Relaxed surfaces of La6PtAg5 (Cmmm)

Miller indices refer to the conventional cell with roughly a = 5.3 Å, b = 16.1 Å, c = 7.6 Å. A slab's termination, or an adsorbate's site, needn't be the most stable one. Unless it was free, the lattice is the bulk crystal's, which may come from another functional.

A (010) slab with NH3 added as an adsorbate (Ag20H3La24NPt4), relaxed in RPBE with the first 24 atoms held:
52
Lattice="5.4214 7.7195 0 -5.4214 7.7195 0 0 0 29.6689" pbc="T T F"
Ag 0 0 6.83
Ag 0 7.719 6.83
La -2.711 5.879 6.851
La 2.711 5.879 6.851
La -2.711 9.56 6.851
La 2.711 9.56 6.851
Ag 0 3.86 7.142
Ag 0 11.579 7.142
Pt -2.711 7.719 9.168
Pt 2.711 7.719 9.168
Ag -2.711 3.86 9.32
Ag 2.711 3.86 9.32
La 0 1.792 9.582
La 0 5.928 9.582
La 0 9.511 9.582
La 0 13.647 9.582
La -2.711 5.826 12.042
La 2.711 5.826 12.042
La -2.711 9.613 12.042
La 2.711 9.613 12.042
Ag 0 3.86 12.421
Ag 0 11.579 12.421
Ag 0 0 12.524
Ag 0 7.719 12.524
Ag -2.712 7.719 14.644
Ag 2.714 7.719 14.644
Ag -2.708 3.865 14.744
Ag 2.709 3.865 14.744
La 0 1.897 15.12
La 0 5.837 15.131
La 0.001 9.617 15.112
La 0.001 13.547 15.116
La -2.699 5.931 17.602
La 2.7 5.932 17.601
La -2.704 9.515 17.584
La 2.706 9.514 17.586
Ag 0 3.867 17.84
Ag 0 11.597 17.81
Pt 0 7.724 17.922
Pt 0.002 15.424 17.954
Ag -2.718 11.566 20.045
Ag 2.717 11.566 20.046
La 0 1.824 20.282
La 0 9.542 20.251
La -0.001 13.586 20.291
La 0.002 5.845 20.423
Ag -2.712 7.719 20.361
Ag 2.71 7.717 20.365
N -0.121 5.963 23.19
H -0.952 6.511 23.433
H 0.689 6.46 23.573
H -0.193 5.073 23.69
